Relaxed structures from a DFT study of Ti(NMe2)4 adsorbed on bare Ge(100), with buckled dimers (p(2×2))

They can include metastable forms and reference structures, such as a clean host or a free molecule. Learned potentials proposed many of the starting structures, and made any amorphous part.

A slab (C8Ge56H40N4Ti), relaxed in r2SCAN+rVV10 with the first 32 atoms held:
109
Lattice="11.3135 0 0 0 11.3135 0 0 0 34" pbc="T T F"
H 3.683 0.842 5.007
H 9.322 0.855 5
H 4.815 1.974 5.007
H 10.459 1.992 5
H 0.855 3.665 5
H 6.498 3.683 5.007
H 1.992 4.802 5
H 7.63 4.815 5.007
H 3.665 6.511 5
H 9.34 6.498 5.007
H 4.802 7.649 5
H 10.472 7.63 5.007
H 0.842 9.34 5.007
H 6.511 9.322 5
H 1.974 10.472 5.007
H 7.649 10.459 5
Ge 2.828 0 5.938
Ge 8.485 0 5.938
Ge 0 2.828 5.938
Ge 5.657 2.828 5.938
Ge 2.828 5.657 5.938
Ge 8.485 5.657 5.938
Ge 0 8.485 5.938
Ge 5.657 8.485 5.938
Ge 1.414 1.414 7.353
Ge 7.071 1.414 7.353
Ge 4.243 4.243 7.353
Ge 9.899 4.243 7.353
Ge 1.414 7.071 7.353
Ge 7.071 7.071 7.353
Ge 4.243 9.899 7.353
Ge 9.899 9.899 7.353
Ge 8.516 2.791 8.759
Ge 2.802 2.868 8.761
Ge 0.027 5.644 8.757
Ge 5.622 5.671 8.759
Ge 2.864 8.441 8.766
Ge 8.449 8.532 8.752
Ge 5.665 11.309 8.762
Ge 11.31 11.311 8.763
Ge 4.234 1.44 10.104
Ge 7.055 4.219 10.067
Ge 9.903 7.104 10.054
Ge 1.426 9.862 10.106
Ge 9.925 1.395 10.244
Ge 1.435 4.272 10.262
Ge 4.234 7.043 10.283
Ge 7.045 9.916 10.252
Ge 8.451 5.695 11.353
Ge 5.633 2.856 11.509
Ge 0.026 8.44 11.502
Ge 2.828 11.312 11.469
Ge 0.032 2.827 11.671
Ge 5.649 8.48 11.704
Ge 8.502 11.3 11.699
Ge 2.823 5.654 11.804
Ge 9.784 4.319 12.831
Ge 7.101 1.528 13.043
Ge 7.234 7.077 12.959
Ge 9.877 9.737 13.042
Ge 1.561 1.44 13.057
Ge 4.263 4.105 13.142
Ge 4.094 9.865 13.055
Ge 1.375 7.19 13.152
Ge 0.693 10.611 13.849
Ge 4.96 0.687 13.872
Ge 6.362 5.082 14.084
Ge 10.564 6.252 14.12
Ge 8.13 3.348 14.346
Ge 8.846 8.061 14.572
Ge 3.264 2.359 14.67
Ge 2.388 8.941 14.669
H 11.031 3.454 15.351
H 1.163 4.487 15.403
C 0.218 4.247 15.908
N 10.675 5.453 15.984
N 6.481 5.381 16.064
H 4.891 6.785 16.099
H 6.519 7.498 16.055
H 5.972 3.345 16.371
H 1.084 6.576 16.506
C 5.921 6.684 16.466
H 4.628 4.471 16.567
Ti 8.62 4.942 16.62
H 7.578 1.979 16.722
C 5.701 4.332 16.747
C 0.051 6.438 16.845
H 10.863 7.403 16.793
H 0.459 3.88 16.908
H 9.158 1.3 17.108
H 8.788 7.814 17.298
C 8.384 2.003 17.449
N 8.934 3.337 17.597
H 5.907 6.767 17.556
H 5.877 4.365 17.828
H 0.067 6.099 17.886
N 8.387 5.961 18.238
C 8.544 7.407 18.281
H 8.004 1.639 18.415
H 10.732 2.623 18.426
H 7.62 7.895 18.617
C 9.925 3.329 18.661
H 10.361 4.317 18.808
H 9.341 7.686 18.986
H 7.7 4.421 19.491
C 7.87 5.496 19.508
H 9.482 3.005 19.613
H 6.917 5.992 19.745
H 8.562 5.733 20.329

A slab (C8Ge56H40N4Ti), relaxed in r2SCAN+rVV10 with the first 32 atoms held:
109
Lattice="11.3135 0 0 0 11.3135 0 0 0 34" pbc="T T F"
H 3.683 0.842 5.007
H 9.322 0.855 5
H 4.815 1.974 5.007
H 10.459 1.992 5
H 0.855 3.665 5
H 6.498 3.683 5.007
H 1.992 4.802 5
H 7.63 4.815 5.007
H 3.665 6.511 5
H 9.34 6.498 5.007
H 4.802 7.649 5
H 10.472 7.63 5.007
H 0.842 9.34 5.007
H 6.511 9.322 5
H 1.974 10.472 5.007
H 7.649 10.459 5
Ge 2.828 0 5.938
Ge 8.485 0 5.938
Ge 0 2.828 5.938
Ge 5.657 2.828 5.938
Ge 2.828 5.657 5.938
Ge 8.485 5.657 5.938
Ge 0 8.485 5.938
Ge 5.657 8.485 5.938
Ge 1.414 1.414 7.353
Ge 7.071 1.414 7.353
Ge 4.243 4.243 7.353
Ge 9.899 4.243 7.353
Ge 1.414 7.071 7.353
Ge 7.071 7.071 7.353
Ge 4.243 9.899 7.353
Ge 9.899 9.899 7.353
Ge 11.299 0.018 8.765
Ge 8.524 2.79 8.761
Ge 2.781 2.874 8.763
Ge 0.021 5.63 8.761
Ge 5.639 5.669 8.762
Ge 2.858 8.452 8.757
Ge 8.461 8.514 8.755
Ge 5.667 11.311 8.759
Ge 4.22 1.438 10.083
Ge 7.094 4.233 10.083
Ge 9.904 7.084 10.076
Ge 1.419 9.879 10.086
Ge 7.071 9.92 10.236
Ge 9.932 1.427 10.275
Ge 1.388 4.24 10.289
Ge 4.225 7.036 10.255
Ge 2.81 0.018 11.45
Ge 8.555 5.606 11.443
Ge 5.658 2.838 11.469
Ge 0.058 8.419 11.46
Ge 8.484 0.019 11.702
Ge 2.772 5.682 11.748
Ge 5.635 8.507 11.65
Ge 11.291 2.843 11.8
Ge 7.142 7.01 12.92
Ge 10.01 9.816 12.95
Ge 4.164 4.088 13.047
Ge 4.077 9.868 13.004
Ge 1.562 1.374 13.064
Ge 7.095 1.577 13.071
Ge 9.829 4.371 13.133
Ge 1.307 7.135 13.123
Ge 4.943 0.689 13.819
Ge 6.319 4.902 13.821
Ge 9.176 7.806 14.112
Ge 0.707 10.591 14.148
Ge 3.264 2.366 14.635
Ge 8.058 3.325 14.617
Ge 2.48 8.803 14.595
Ge 10.937 6.041 14.675
H 6.585 9.127 14.691
H 7.73 10.452 14.866
H 9.593 0.857 15.048
H 11.058 1.813 15.269
C 7.288 9.599 15.388
C 10.427 1.045 15.73
N 8.323 8.636 15.805
H 6.835 7.156 15.998
N 11.201 11.122 15.954
H 6.721 9.949 16.254
H 1.55 0.949 16.605
C 7.673 7.564 16.575
H 10.042 1.44 16.671
Ti 9.945 9.603 16.706
H 7.893 0.477 16.753
H 8.378 6.756 16.77
C 0.948 0.097 16.944
H 1.438 8.476 16.914
H 1.613 10.554 17.052
H 0.999 6.88 17.491
H 7.276 7.956 17.518
C 0.9 7.951 17.706
N 10.811 8.316 17.743
C 8.063 0.307 17.815
H 0.503 0.348 17.913
N 9.089 10.616 18.067
H 7.108 0.012 18.27
H 8.353 1.27 18.252
H 10.084 6.446 18.363
C 10.092 7.49 18.698
H 1.379 8.17 18.67
H 9.065 7.827 18.829
C 9.378 10.56 19.489
H 10.591 7.529 19.675
H 10.195 9.874 19.697
H 9.664 0.241 19.855
H 8.495 10.247 20.063
